Relaxed surfaces of Co16BSi7P8 (P1)

Miller indices refer to the conventional cell with roughly a = 6.4 Å, b = 5.6 Å, c = 9.9 Å, alpha = 90.0°, beta = 90.1°, gamma = 90.0°. A slab's termination, or an adsorbate's site, needn't be the most stable one. Unless it was free, the lattice is the bulk crystal's, which may come from another functional.

A (01-2) slab (3 B, 48 Co, 24 P and 21 Si atoms), relaxed in r2SCAN with the first 48 atoms held:
96
Lattice="6.3573 0 0 -0.0227 15.0291 0 0 0 24.4841" pbc="T T F"
P 0.737 3.384 5.748
Si 3.952 10.536 5.858
P 0.765 10.9 5.889
P 0.856 0.001 6.229
P 0.851 7.532 6.378
Si 3.913 7.892 6.404
Si 3.981 0.321 6.504
Co 5.906 1.657 6.52
Co 2.175 1.785 6.524
B 2.531 3.842 6.5
Co 5.799 9.239 6.532
Co 2.105 9.292 6.547
Co 0.948 5.416 6.595
Co 3.787 5.545 6.64
Co 0.743 12.938 6.613
Co 4.011 12.994 6.641
Co 3.993 3.327 7.877
Co 0.681 3.399 8.028
P 5.457 4.995 7.98
Co 5.533 7.155 7.983
Co 4.105 10.847 8.036
Co 2.224 14.655 7.965
Co 5.689 14.657 7.99
Co 2.431 7.195 8.072
Co 0.653 10.878 8.092
Si 2.387 12.384 8.088
P 5.534 12.505 8.092
Si 2.401 4.97 8.239
P 5.522 1.767 8.644
Si 2.414 1.869 8.72
P 5.485 9.249 8.692
Si 2.426 9.326 8.785
P 0.811 7.458 9.504
Si 3.922 14.9 9.479
B 3.909 7.519 9.56
P 0.807 15.013 9.569
P 0.825 4.336 10.036
Si 3.938 4.338 10.102
P 0.819 11.773 10.135
Si 3.93 11.906 10.088
Co 0.677 2.123 10.223
Co 4.096 2.122 10.232
Co 2.337 5.904 10.202
Co 5.603 5.882 10.19
Co 0.656 9.632 10.246
Co 4.08 9.64 10.25
Co 5.677 13.404 10.227
Co 2.234 13.415 10.25
Co 4.045 7.509 11.615
Co 4.081 0.034 11.729
Co 2.248 3.819 11.699
Co 5.67 3.825 11.691
Co 0.693 7.562 11.72
Co 0.697 0.045 11.763
Si 2.408 1.565 11.815
Si 2.408 9.087 11.796
Co 2.459 11.357 11.766
Co 5.446 11.356 11.751
P 5.536 1.633 11.902
P 5.491 9.135 11.889
P 5.51 5.965 12.345
P 5.47 13.434 12.393
Si 2.405 6.055 12.486
Si 2.42 13.516 12.537
Si 3.95 4.064 13.233
P 0.781 11.643 13.221
P 0.797 4.186 13.287
B 3.926 11.68 13.292
Si 3.93 8.527 13.83
P 0.816 0.914 13.874
Si 3.939 1.05 13.892
Co 2.213 2.603 13.918
Co 5.69 2.564 13.895
P 0.816 8.493 13.864
Co 2.317 10.134 13.883
Co 5.605 10.065 13.861
Co 0.622 6.3 13.962
Co 4.128 6.29 13.977
Co 0.6 13.779 13.967
Co 4.121 13.814 14.003
Co 2.317 0.46 15.341
Co 2.323 7.976 15.317
Co 5.598 8.018 15.341
Co 4.186 11.664 15.293
Co 5.623 0.5 15.367
Co 0.55 4.206 15.439
Co 0.53 11.688 15.397
Si 2.376 13.134 15.431
Co 4.232 4.175 15.462
Si 2.405 5.647 15.51
P 5.548 5.918 15.735
P 5.524 13.401 15.719
P 5.51 10.059 16.048
P 5.573 2.544 16.101
Si 2.4 2.86 16.099
Si 2.407 10.337 16.062

A (01-2) slab (3 B, 48 Co, 24 P and 21 Si atoms), relaxed in r2SCAN with the first 48 atoms held:
96
Lattice="6.3573 0 0 -0.0227 15.0291 0 0 0 24.4841" pbc="T T F"
P 5.567 2.543 5.885
Si 2.406 2.856 5.879
P 5.509 10.058 5.933
Si 2.418 10.345 5.921
P 5.544 5.91 6.266
P 5.525 13.399 6.273
Co 0.554 4.202 6.549
Co 4.229 4.169 6.545
Si 2.41 5.639 6.477
Si 2.38 13.127 6.538
Co 2.322 0.454 6.641
Co 5.624 0.495 6.618
Co 5.599 8.01 6.643
Co 0.534 11.688 6.585
Co 2.328 7.971 6.666
Co 4.19 11.667 6.699
Co 0.642 6.298 8.027
Co 4.113 6.29 8.018
Co 0.619 13.784 8.017
Co 4.106 13.813 7.987
P 0.821 0.917 8.107
Si 3.942 1.045 8.095
Co 2.23 2.597 8.061
Co 5.69 2.559 8.086
P 0.819 8.489 8.118
Co 2.315 10.126 8.096
Co 5.619 10.064 8.115
Si 3.934 8.53 8.15
P 0.823 4.177 8.695
B 3.903 11.712 8.705
Si 3.939 4.064 8.785
P 0.804 11.651 8.761
Si 2.408 6.062 9.545
Si 2.42 13.519 9.479
P 5.515 5.96 9.621
P 5.479 13.442 9.572
P 5.544 1.638 10.077
P 5.484 9.153 10.085
Co 0.689 0.045 10.23
Si 2.398 1.562 10.171
Si 2.41 9.077 10.187
Co 2.455 11.346 10.209
Co 5.465 11.357 10.219
Co 4.084 0.038 10.266
Co 2.249 3.804 10.283
Co 5.681 3.819 10.275
Co 0.667 7.567 10.274
Co 4.068 7.514 10.37
Co 2.41 5.939 11.748
Co 0.633 9.622 11.714
Co 4.104 9.608 11.746
Co 2.235 13.408 11.742
Co 0.651 2.119 11.765
Co 4.136 2.093 11.784
Co 5.544 5.881 11.838
P 0.81 11.768 11.841
Co 5.678 13.402 11.768
Si 3.963 4.294 11.885
P 0.802 4.367 11.934
Si 3.938 11.897 11.894
P 0.795 7.462 12.446
B 3.887 7.543 12.433
P 0.805 15.007 12.408
Si 3.948 14.875 12.531
Si 2.4 1.804 13.238
Si 2.41 9.354 13.199
P 5.513 9.209 13.323
P 5.548 1.796 13.42
Si 2.403 4.984 13.717
Co 2.395 7.204 13.9
Co 4.127 10.833 13.944
Co 0.648 10.864 13.889
Si 2.394 12.363 13.89
P 5.543 12.502 13.904
Co 0.72 3.405 13.955
P 5.457 4.975 14.018
Co 5.58 7.136 14.043
Co 2.223 14.639 14.019
Co 5.714 14.653 14.021
Co 3.96 3.317 14.106
Co 3.779 5.549 15.331
Co 4.008 12.983 15.341
Co 0.963 5.409 15.393
Co 2.112 9.289 15.439
Co 0.764 12.925 15.376
Si 3.982 0.31 15.483
Co 5.927 1.651 15.51
Co 2.18 1.776 15.454
B 2.518 3.849 15.465
Co 5.806 9.231 15.476
P 0.868 7.525 15.632
Si 3.91 7.879 15.56
P 0.863 15.018 15.774
Si 3.956 10.537 16.123
P 0.777 10.894 16.1
P 0.753 3.383 16.248

A (01-2) slab with H2O added as an adsorbate (3 B, 48 Co, 2 H, 1 O, 24 P and 21 Si atoms), relaxed in r2SCAN with the first 48 atoms held:
99
Lattice="6.3573 0 0 -0.0227 15.0291 0 0 0 24.4841" pbc="T T F"
P 5.567 2.543 5.885
Si 2.406 2.856 5.879
P 5.509 10.058 5.933
Si 2.418 10.345 5.921
P 5.544 5.91 6.266
P 5.525 13.399 6.273
Co 0.554 4.202 6.549
Co 4.229 4.169 6.545
Si 2.41 5.639 6.477
Si 2.38 13.127 6.538
Co 2.322 0.454 6.641
Co 5.624 0.495 6.618
Co 5.599 8.01 6.643
Co 0.534 11.688 6.585
Co 2.328 7.971 6.666
Co 4.19 11.667 6.699
Co 0.642 6.298 8.027
Co 4.113 6.29 8.018
Co 0.619 13.784 8.017
Co 4.106 13.813 7.987
P 0.821 0.917 8.107
Si 3.942 1.045 8.095
Co 2.23 2.597 8.061
Co 5.69 2.559 8.086
P 0.819 8.489 8.118
Co 2.315 10.126 8.096
Co 5.619 10.064 8.115
Si 3.934 8.53 8.15
P 0.823 4.177 8.695
B 3.903 11.712 8.705
Si 3.939 4.064 8.785
P 0.804 11.651 8.761
Si 2.408 6.062 9.545
Si 2.42 13.519 9.479
P 5.515 5.96 9.621
P 5.479 13.442 9.572
P 5.544 1.638 10.077
P 5.484 9.153 10.085
Co 0.689 0.045 10.23
Si 2.398 1.562 10.171
Si 2.41 9.077 10.187
Co 2.455 11.346 10.209
Co 5.465 11.357 10.219
Co 4.084 0.038 10.266
Co 2.249 3.804 10.283
Co 5.681 3.819 10.275
Co 0.667 7.567 10.274
Co 4.068 7.514 10.37
Co 2.407 5.938 11.745
Co 0.636 9.624 11.714
Co 4.101 9.616 11.74
Co 2.233 13.411 11.742
Co 0.652 2.12 11.764
Co 4.134 2.095 11.783
Co 5.543 5.882 11.836
P 0.812 11.769 11.835
Co 5.68 13.403 11.769
Si 3.963 4.297 11.882
P 0.805 4.371 11.939
Si 3.937 11.902 11.89
B 3.904 7.539 12.425
P 0.804 15.01 12.409
P 0.798 7.457 12.452
Si 3.947 14.876 12.528
Si 2.397 1.806 13.235
Si 2.409 9.352 13.193
P 5.511 9.214 13.31
P 5.547 1.8 13.417
Si 2.439 4.999 13.723
Co 2.423 7.204 13.9
Co 4.127 10.835 13.942
Co 0.644 10.866 13.886
Si 2.392 12.364 13.887
P 5.541 12.505 13.904
Co 0.72 3.406 13.952
P 5.435 4.982 14.036
Co 5.546 7.143 14.022
Co 2.225 14.641 14.02
Co 5.71 14.654 14.02
Co 3.955 3.313 14.108
Co 4.004 12.982 15.34
B 2.47 3.832 15.419
Co 0.956 5.406 15.368
Co 3.763 5.562 15.436
Co 2.103 9.287 15.435
Co 0.764 12.924 15.374
Si 3.983 0.315 15.482
Co 5.919 1.647 15.507
Co 2.18 1.769 15.455
Co 5.8 9.23 15.467
P 0.858 7.518 15.607
Si 3.901 7.886 15.576
P 0.857 15.017 15.774
Si 3.95 10.531 16.118
P 0.768 10.892 16.095
P 0.738 3.377 16.245
H 4.477 4.108 17.349
O 4.424 5.074 17.32
H 5.343 5.366 17.417

A (01-2) slab with H2O added as an adsorbate (3 B, 48 Co, 2 H, 1 O, 24 P and 21 Si atoms), relaxed in r2SCAN with the first 48 atoms held:
99
Lattice="6.3573 0 0 -0.0227 15.0291 0 0 0 24.4841" pbc="T T F"
P 0.737 3.384 5.748
Si 3.952 10.536 5.858
P 0.765 10.9 5.889
P 0.856 0.001 6.229
P 0.851 7.532 6.378
Si 3.913 7.892 6.404
Si 3.981 0.321 6.504
Co 5.906 1.657 6.52
Co 2.175 1.785 6.524
B 2.531 3.842 6.5
Co 5.799 9.239 6.532
Co 2.105 9.292 6.547
Co 0.948 5.416 6.595
Co 3.787 5.545 6.64
Co 0.743 12.938 6.613
Co 4.011 12.994 6.641
Co 3.993 3.327 7.877
Co 0.681 3.399 8.028
P 5.457 4.995 7.98
Co 5.533 7.155 7.983
Co 4.105 10.847 8.036
Co 2.224 14.655 7.965
Co 5.689 14.657 7.99
Co 2.431 7.195 8.072
Co 0.653 10.878 8.092
Si 2.387 12.384 8.088
P 5.534 12.505 8.092
Si 2.401 4.97 8.239
P 5.522 1.767 8.644
Si 2.414 1.869 8.72
P 5.485 9.249 8.692
Si 2.426 9.326 8.785
P 0.811 7.458 9.504
Si 3.922 14.9 9.479
B 3.909 7.519 9.56
P 0.807 15.013 9.569
P 0.825 4.336 10.036
Si 3.938 4.338 10.102
P 0.819 11.773 10.135
Si 3.93 11.906 10.088
Co 0.677 2.123 10.223
Co 4.096 2.122 10.232
Co 2.337 5.904 10.202
Co 5.603 5.882 10.19
Co 0.656 9.632 10.246
Co 4.08 9.64 10.25
Co 5.677 13.404 10.227
Co 2.234 13.415 10.25
Co 4.039 7.5 11.595
Co 4.081 0.035 11.725
Co 2.231 3.824 11.699
Co 5.687 3.82 11.681
Co 0.692 7.564 11.731
Co 0.697 0.05 11.753
Si 2.406 1.566 11.808
Si 2.389 9.098 11.807
Co 2.457 11.352 11.798
Co 5.453 11.353 11.767
P 5.539 1.631 11.895
P 5.504 9.137 11.878
P 5.523 5.956 12.332
P 5.478 13.438 12.397
Si 2.389 6.053 12.486
Si 2.412 13.527 12.525
Si 3.953 4.04 13.201
P 0.787 4.191 13.297
P 0.792 11.632 13.254
B 3.901 11.73 13.293
Si 3.96 8.46 13.677
P 0.816 0.927 13.868
Si 3.939 1.059 13.876
Co 2.216 2.609 13.911
Co 5.689 2.566 13.886
Co 4.139 6.241 13.938
P 0.808 8.513 13.908
Co 5.583 10.045 13.884
Co 0.617 13.808 13.947
Co 0.585 6.327 14.003
Co 2.406 10.107 13.963
Co 4.102 13.821 13.993
Co 2.442 7.788 15.172
Co 2.329 0.46 15.323
Co 4.199 11.687 15.283
Co 5.608 0.508 15.355
Co 4.244 4.143 15.441
Co 0.536 4.212 15.446
Co 5.378 8.037 15.414
Co 0.482 11.797 15.386
Si 2.372 13.125 15.417
Si 2.426 5.528 15.473
P 5.492 5.904 15.748
P 5.501 13.433 15.711
Si 3.455 9.608 15.928
P 5.585 2.532 16.099
Si 2.391 2.858 16.101
P 5.689 10.105 16.137
H 2.339 10.987 17.543
O 2.565 10.04 17.648
H 1.707 9.577 17.655

A (01-2) slab (3 B, 48 Co, 24 P and 21 Si atoms), relaxed in r2SCAN with the first 48 atoms held:
96
Lattice="6.3573 0 0 -0.0227 15.0291 0 0 0 24.4841" pbc="T T F"
P 5.567 2.543 5.885
Si 2.406 2.856 5.879
P 5.509 10.058 5.933
Si 2.418 10.345 5.921
P 5.544 5.91 6.266
P 5.525 13.399 6.273
Co 0.554 4.202 6.549
Co 4.229 4.169 6.545
Si 2.41 5.639 6.477
Si 2.38 13.127 6.538
Co 2.322 0.454 6.641
Co 5.624 0.495 6.618
Co 5.599 8.01 6.643
Co 0.534 11.688 6.585
Co 2.328 7.971 6.666
Co 4.19 11.667 6.699
Co 0.642 6.298 8.027
Co 4.113 6.29 8.018
Co 0.619 13.784 8.017
Co 4.106 13.813 7.987
P 0.821 0.917 8.107
Si 3.942 1.045 8.095
Co 2.23 2.597 8.061
Co 5.69 2.559 8.086
P 0.819 8.489 8.118
Co 2.315 10.126 8.096
Co 5.619 10.064 8.115
Si 3.934 8.53 8.15
P 0.823 4.177 8.695
B 3.903 11.712 8.705
Si 3.939 4.064 8.785
P 0.804 11.651 8.761
Si 2.408 6.062 9.545
Si 2.42 13.519 9.479
P 5.515 5.96 9.621
P 5.479 13.442 9.572
P 5.544 1.638 10.077
P 5.484 9.153 10.085
Co 0.689 0.045 10.23
Si 2.398 1.562 10.171
Si 2.41 9.077 10.187
Co 2.455 11.346 10.209
Co 5.465 11.357 10.219
Co 4.084 0.038 10.266
Co 2.249 3.804 10.283
Co 5.681 3.819 10.275
Co 0.667 7.567 10.274
Co 4.068 7.514 10.37
Co 2.409 5.939 11.745
Co 0.628 9.624 11.739
Co 2.243 13.421 11.719
Co 0.64 2.124 11.75
Co 4.145 2.088 11.782
Co 5.535 5.875 11.826
Co 4.116 9.612 11.77
P 0.804 11.767 11.833
Co 5.677 13.395 11.776
Si 3.962 4.289 11.875
P 0.798 4.369 11.926
Si 3.96 11.881 11.908
P 0.787 7.453 12.448
B 3.906 7.523 12.435
P 0.789 15.018 12.398
Si 3.956 14.88 12.534
Si 2.392 1.823 13.209
Si 2.422 9.326 13.206
P 5.555 1.796 13.42
P 5.502 9.231 13.363
Si 2.404 4.971 13.705
Si 2.362 12.443 13.744
Co 0.724 3.399 13.942
Co 2.4 7.19 13.905
Co 0.671 10.871 13.93
P 5.453 4.953 14.005
Co 5.545 7.109 14.004
Co 4.055 10.867 14.027
P 5.551 12.493 13.953
Co 5.732 14.637 14.047
Co 2.203 14.687 13.985
Co 3.953 3.299 14.102
Co 3.908 13.16 15.237
Co 3.777 5.523 15.317
Co 2.164 1.793 15.436
Co 0.964 5.391 15.381
Co 2.144 9.26 15.445
Co 0.927 12.897 15.429
Si 3.973 0.406 15.465
Co 5.937 1.653 15.509
B 2.514 3.852 15.465
Co 5.841 9.105 15.474
P 0.874 7.49 15.607
Si 3.924 7.835 15.554
P 0.887 15.025 15.785
Si 2.81 11.371 15.926
P 0.745 3.387 16.244
P 0.567 10.843 16.187

A (01-2) slab with NH3 added as an adsorbate (3 B, 48 Co, 3 H, 1 N, 24 P and 21 Si atoms), relaxed in r2SCAN with the first 48 atoms held:
100
Lattice="6.3573 0 0 -0.0227 15.0291 0 0 0 24.4841" pbc="T T F"
P 0.737 3.384 5.748
Si 3.952 10.536 5.858
P 0.765 10.9 5.889
P 0.856 0.001 6.229
P 0.851 7.532 6.378
Si 3.913 7.892 6.404
Si 3.981 0.321 6.504
Co 5.906 1.657 6.52
Co 2.175 1.785 6.524
B 2.531 3.842 6.5
Co 5.799 9.239 6.532
Co 2.105 9.292 6.547
Co 0.948 5.416 6.595
Co 3.787 5.545 6.64
Co 0.743 12.938 6.613
Co 4.011 12.994 6.641
Co 3.993 3.327 7.877
Co 0.681 3.399 8.028
P 5.457 4.995 7.98
Co 5.533 7.155 7.983
Co 4.105 10.847 8.036
Co 2.224 14.655 7.965
Co 5.689 14.657 7.99
Co 2.431 7.195 8.072
Co 0.653 10.878 8.092
Si 2.387 12.384 8.088
P 5.534 12.505 8.092
Si 2.401 4.97 8.239
P 5.522 1.767 8.644
Si 2.414 1.869 8.72
P 5.485 9.249 8.692
Si 2.426 9.326 8.785
P 0.811 7.458 9.504
Si 3.922 14.9 9.479
B 3.909 7.519 9.56
P 0.807 15.013 9.569
P 0.825 4.336 10.036
Si 3.938 4.338 10.102
P 0.819 11.773 10.135
Si 3.93 11.906 10.088
Co 0.677 2.123 10.223
Co 4.096 2.122 10.232
Co 2.337 5.904 10.202
Co 5.603 5.882 10.19
Co 0.656 9.632 10.246
Co 4.08 9.64 10.25
Co 5.677 13.404 10.227
Co 2.234 13.415 10.25
Co 4.045 7.51 11.612
Co 4.082 0.034 11.728
Co 2.247 3.806 11.72
Co 5.676 3.827 11.695
Co 0.696 7.565 11.716
Co 5.445 11.348 11.74
Co 0.692 0.051 11.765
Si 2.407 1.558 11.824
Si 2.409 9.091 11.792
Co 2.458 11.359 11.765
P 5.535 1.636 11.908
P 5.491 9.132 11.884
P 5.515 5.969 12.346
P 5.467 13.425 12.386
Si 2.407 6.058 12.479
Si 2.417 13.525 12.532
Si 3.947 4.076 13.238
P 0.772 11.641 13.208
P 0.806 4.182 13.296
B 3.927 11.698 13.28
Si 3.928 8.533 13.824
P 0.801 0.914 13.877
Si 3.956 1.044 13.882
Co 5.679 2.578 13.898
Co 0.638 6.314 13.946
P 0.824 8.504 13.853
Co 2.326 10.146 13.882
Co 5.602 10.064 13.853
Co 2.233 2.564 13.977
Co 4.12 6.305 13.964
Co 0.587 13.77 13.954
Co 4.126 13.8 13.996
Co 2.334 0.26 15.202
Co 2.323 8.012 15.328
Co 5.61 8.035 15.332
Co 4.2 11.659 15.291
Co 5.611 0.514 15.391
Co 0.523 4.252 15.445
Co 0.518 11.683 15.39
Si 2.375 13.057 15.407
Co 4.273 4.232 15.468
Si 2.411 5.726 15.583
P 5.557 5.959 15.72
P 5.524 13.404 15.706
P 5.516 10.06 16.044
P 5.568 2.591 16.113
Si 2.401 3.274 16.086
Si 2.406 10.326 16.072
H 1.527 1.653 17.723
N 2.361 2.246 17.729
H 3.193 1.655 17.776
H 2.335 2.843 18.553

A (01-2) slab with NH3 added as an adsorbate (3 B, 48 Co, 3 H, 1 N, 24 P and 21 Si atoms), relaxed in r2SCAN with the first 48 atoms held:
100
Lattice="6.3573 0 0 -0.0227 15.0291 0 0 0 24.4841" pbc="T T F"
P 5.567 2.543 5.885
Si 2.406 2.856 5.879
P 5.509 10.058 5.933
Si 2.418 10.345 5.921
P 5.544 5.91 6.266
P 5.525 13.399 6.273
Co 0.554 4.202 6.549
Co 4.229 4.169 6.545
Si 2.41 5.639 6.477
Si 2.38 13.127 6.538
Co 2.322 0.454 6.641
Co 5.624 0.495 6.618
Co 5.599 8.01 6.643
Co 0.534 11.688 6.585
Co 2.328 7.971 6.666
Co 4.19 11.667 6.699
Co 0.642 6.298 8.027
Co 4.113 6.29 8.018
Co 0.619 13.784 8.017
Co 4.106 13.813 7.987
P 0.821 0.917 8.107
Si 3.942 1.045 8.095
Co 2.23 2.597 8.061
Co 5.69 2.559 8.086
P 0.819 8.489 8.118
Co 2.315 10.126 8.096
Co 5.619 10.064 8.115
Si 3.934 8.53 8.15
P 0.823 4.177 8.695
B 3.903 11.712 8.705
Si 3.939 4.064 8.785
P 0.804 11.651 8.761
Si 2.408 6.062 9.545
Si 2.42 13.519 9.479
P 5.515 5.96 9.621
P 5.479 13.442 9.572
P 5.544 1.638 10.077
P 5.484 9.153 10.085
Co 0.689 0.045 10.23
Si 2.398 1.562 10.171
Si 2.41 9.077 10.187
Co 2.455 11.346 10.209
Co 5.465 11.357 10.219
Co 4.084 0.038 10.266
Co 2.249 3.804 10.283
Co 5.681 3.819 10.275
Co 0.667 7.567 10.274
Co 4.068 7.514 10.37
Co 2.409 5.935 11.745
Co 0.631 9.619 11.722
Co 2.234 13.408 11.739
Co 0.651 2.128 11.751
Co 4.136 2.09 11.783
Co 5.539 5.878 11.834
Co 4.108 9.621 11.763
P 0.812 11.766 11.844
Co 5.682 13.398 11.768
Si 3.961 4.29 11.875
P 0.802 4.368 11.928
Si 3.941 11.903 11.902
B 3.9 7.524 12.426
P 0.808 15.018 12.398
P 0.796 7.453 12.453
Si 3.949 14.866 12.535
Si 2.395 1.805 13.228
Si 2.415 9.345 13.2
P 5.506 9.219 13.333
P 5.556 1.798 13.409
Si 2.405 4.974 13.71
Co 0.724 3.405 13.949
Co 2.426 7.191 13.892
Co 0.657 10.853 13.894
Si 2.373 12.373 13.876
P 5.558 12.505 13.899
P 5.453 4.959 14.005
Co 5.541 7.125 14.018
Co 4.105 10.873 13.992
Co 2.206 14.652 14.01
Co 5.736 14.664 14.008
Co 3.956 3.307 14.103
Co 3.992 13.162 15.199
Co 3.778 5.506 15.344
Co 0.964 5.392 15.389
Co 2.094 9.243 15.437
Co 0.771 12.91 15.404
Si 3.985 0.362 15.47
Co 5.931 1.659 15.503
Co 2.169 1.782 15.452
B 2.512 3.838 15.461
Co 5.831 9.186 15.484
P 0.859 7.491 15.6
Si 3.908 7.79 15.623
P 0.858 15.017 15.768
Si 3.957 10.203 16.11
P 0.782 10.848 16.113
P 0.744 3.379 16.248
N 3.969 11.215 17.759
H 3.141 11.815 17.784
H 4.807 11.8 17.779
H 3.966 10.611 18.578

A (01-2) slab with NH3 added as an adsorbate (3 B, 48 Co, 3 H, 1 N, 24 P and 21 Si atoms), relaxed in r2SCAN with the first 48 atoms held:
100
Lattice="6.3573 0 0 -0.0227 15.0291 0 0 0 24.4841" pbc="T T F"
P 5.567 2.543 5.885
Si 2.406 2.856 5.879
P 5.509 10.058 5.933
Si 2.418 10.345 5.921
P 5.544 5.91 6.266
P 5.525 13.399 6.273
Co 0.554 4.202 6.549
Co 4.229 4.169 6.545
Si 2.41 5.639 6.477
Si 2.38 13.127 6.538
Co 2.322 0.454 6.641
Co 5.624 0.495 6.618
Co 5.599 8.01 6.643
Co 0.534 11.688 6.585
Co 2.328 7.971 6.666
Co 4.19 11.667 6.699
Co 0.642 6.298 8.027
Co 4.113 6.29 8.018
Co 0.619 13.784 8.017
Co 4.106 13.813 7.987
P 0.821 0.917 8.107
Si 3.942 1.045 8.095
Co 2.23 2.597 8.061
Co 5.69 2.559 8.086
P 0.819 8.489 8.118
Co 2.315 10.126 8.096
Co 5.619 10.064 8.115
Si 3.934 8.53 8.15
P 0.823 4.177 8.695
B 3.903 11.712 8.705
Si 3.939 4.064 8.785
P 0.804 11.651 8.761
Si 2.408 6.062 9.545
Si 2.42 13.519 9.479
P 5.515 5.96 9.621
P 5.479 13.442 9.572
P 5.544 1.638 10.077
P 5.484 9.153 10.085
Co 0.689 0.045 10.23
Si 2.398 1.562 10.171
Si 2.41 9.077 10.187
Co 2.455 11.346 10.209
Co 5.465 11.357 10.219
Co 4.084 0.038 10.266
Co 2.249 3.804 10.283
Co 5.681 3.819 10.275
Co 0.667 7.567 10.274
Co 4.068 7.514 10.37
Co 2.403 5.937 11.745
Co 0.635 9.624 11.714
Co 4.103 9.618 11.739
Co 2.233 13.411 11.742
Co 0.651 2.12 11.765
Co 4.134 2.096 11.783
Co 5.549 5.88 11.834
P 0.812 11.769 11.834
Co 5.68 13.403 11.768
Si 3.963 4.299 11.883
P 0.805 4.369 11.941
Si 3.936 11.903 11.891
B 3.899 7.535 12.421
P 0.804 15.01 12.41
P 0.795 7.457 12.457
Si 3.947 14.877 12.528
Si 2.397 1.805 13.234
Si 2.409 9.353 13.189
P 5.512 9.218 13.311
P 5.546 1.8 13.417
Si 2.44 5 13.727
Co 2.434 7.205 13.895
Co 4.124 10.835 13.942
Co 0.644 10.865 13.886
Si 2.391 12.366 13.889
P 5.541 12.504 13.902
Co 0.72 3.407 13.954
P 5.432 4.982 14.043
Co 5.528 7.145 14.015
Co 2.225 14.641 14.02
Co 5.71 14.653 14.018
Co 3.952 3.315 14.107
Co 4.007 12.982 15.342
B 2.473 3.833 15.424
Co 0.955 5.407 15.37
Co 2.104 9.288 15.43
Co 0.761 12.923 15.375
Si 3.985 0.315 15.484
Co 5.921 1.644 15.506
Co 2.181 1.769 15.454
Co 3.768 5.564 15.459
Co 5.798 9.227 15.468
P 0.859 7.521 15.596
Si 3.899 7.881 15.589
P 0.858 15.016 15.774
Si 3.95 10.537 16.121
P 0.768 10.889 16.096
P 0.741 3.374 16.25
N 4.347 5.085 17.334
H 4.606 4.103 17.374
H 5.148 5.621 17.652
H 3.586 5.234 17.988

A (012) slab (3 B, 48 Co, 24 P and 21 Si atoms), relaxed in r2SCAN with the first 48 atoms held:
96
Lattice="6.3573 0 0 0.0032 14.9793 0 0 0 24.4948" pbc="T T F"
Si 3.95 5.69 5.894
P 0.786 6.295 5.888
P 0.806 13.55 5.911
Si 3.954 13.745 5.881
P 0.806 2.844 6.249
P 0.805 10.538 6.306
Si 3.934 3.178 6.438
Co 2.084 4.615 6.527
Co 5.822 4.593 6.541
Co 5.418 12.048 6.55
Co 2.514 12.067 6.548
Co 0.741 0.724 6.618
Co 0.757 8.361 6.643
Co 4.022 0.905 6.688
Co 4.014 8.528 6.748
B 3.947 10.57 6.956
Co 2.225 2.493 7.999
Co 5.732 2.521 8.013
Co 4.128 6.225 8.036
Co 2.299 10.018 7.983
Co 5.65 10.036 8.005
Co 0.641 13.666 8.05
Si 2.416 0.222 8.144
P 5.532 0.369 8.135
Co 0.676 6.235 8.084
Si 2.412 7.753 8.1
P 5.547 7.879 8.101
Co 4.122 13.734 8.117
P 5.547 4.627 8.707
P 5.5 12.124 8.706
Si 2.402 4.729 8.771
Si 2.426 12.234 8.769
Si 3.949 2.805 9.492
Si 3.947 10.287 9.547
P 0.834 10.354 9.541
P 0.839 2.774 9.629
P 0.833 7.141 10.077
B 3.925 14.638 10.057
P 0.827 14.701 10.11
Co 2.475 1.195 10.245
Co 5.484 1.204 10.233
Si 3.948 7.244 10.18
Co 5.69 8.752 10.25
Co 0.692 4.964 10.271
Co 4.088 5 10.274
Co 2.259 8.762 10.263
Co 0.683 12.497 10.259
Co 4.084 12.599 10.3
Co 5.707 6.687 11.737
Co 2.391 14.204 11.725
Co 5.583 14.204 11.727
Co 0.671 2.919 11.781
Co 4.094 2.913 11.771
Co 2.243 6.669 11.759
Co 0.703 10.424 11.774
Co 4.097 10.417 11.772
Si 2.425 11.956 11.837
Si 2.423 4.403 11.879
P 5.538 12.028 11.924
P 5.51 4.505 11.956
P 5.508 1.314 12.418
P 5.548 8.81 12.42
Si 2.433 1.432 12.524
Si 2.404 8.915 12.539
Si 3.961 7.007 13.237
Si 3.972 14.449 13.317
P 0.821 14.543 13.251
P 0.821 6.922 13.4
B 3.993 3.776 13.874
P 0.82 3.88 13.931
Co 2.508 5.387 13.947
Co 5.478 5.415 13.922
P 0.834 11.285 13.904
Si 3.954 11.448 13.926
Co 5.725 12.936 13.927
Co 2.217 12.977 13.947
Co 0.656 1.688 14.002
Co 4.13 1.719 14.034
Co 0.644 9.124 14.022
Co 4.14 9.178 14.034
Co 2.524 3.295 15.168
Co 5.464 3.404 15.308
Co 2.331 10.845 15.384
Co 5.643 10.89 15.403
Co 0.583 14.583 15.446
Si 2.447 0.992 15.487
Co 0.516 7.064 15.512
Co 4.247 7.075 15.51
Co 4.271 14.53 15.516
Si 2.408 8.537 15.583
P 5.552 1.309 15.749
P 5.542 8.802 15.799
P 5.5 5.405 16.126
Si 2.406 5.974 16.091
P 5.639 12.924 16.137
Si 2.406 13.199 16.139
